MgCu2VO4 (P-6m2)

MgCu2VO4 was built from MgCu2TiO4 (P-6m2; itself a randomly generated crystal) by replacing Ti by V.

We optimised the atoms and lattice with plane-wave PBE in VASP, keeping the symmetry.

Computing times, on virtual CPUs of a shared server
Method | k-points | One run
PBE (VASP) | 12×12×4 | 95 s on 2 CPUs
One run is the wall time to compute the 8-atom cell from scratch, at fixed geometry with those k-points, plus any analysis of its bands, orbitals and charges, which differs between methods.

The cell's proportions changed by 23% as it relaxed. The density of states is a broadened average over interpolated bands, and can be 20% or more from the value at the Fermi level itself. The orbitals' densities at the program's own Fermi level add up to more than the PBE density of states. Two such values in three are over 10% too low, and some by half. In a related crystal, the density of states at E_F still moved on a denser k-mesh.

The crystal is hexagonal (P-6m2). Its primitive cell in extended XYZ format, in Å:
8
Lattice="3.3134 0 0 -1.6567 2.8695 0 0 0 9.8589" pbc="T T T"
O 0 0 6.808
O 0 0 3.051
O 0 1.913 4.929
O 0 1.913 0
Mg 0 0 0
V 0 0 4.929
Cu 0 1.913 7.593
Cu 0 1.913 2.266

Method | Formation energy (eV/atom) | Volume per atom (Å³) | Density of states at E_F (states/eV per atom)
PBE | −1.425 | 11.72 | 0.21

It has no band gap in PBE, and the states at the Fermi level are mainly V d and Cu d. The machine-learned potential PET-OMat-S has no result, as it relaxes the crystal to another structure.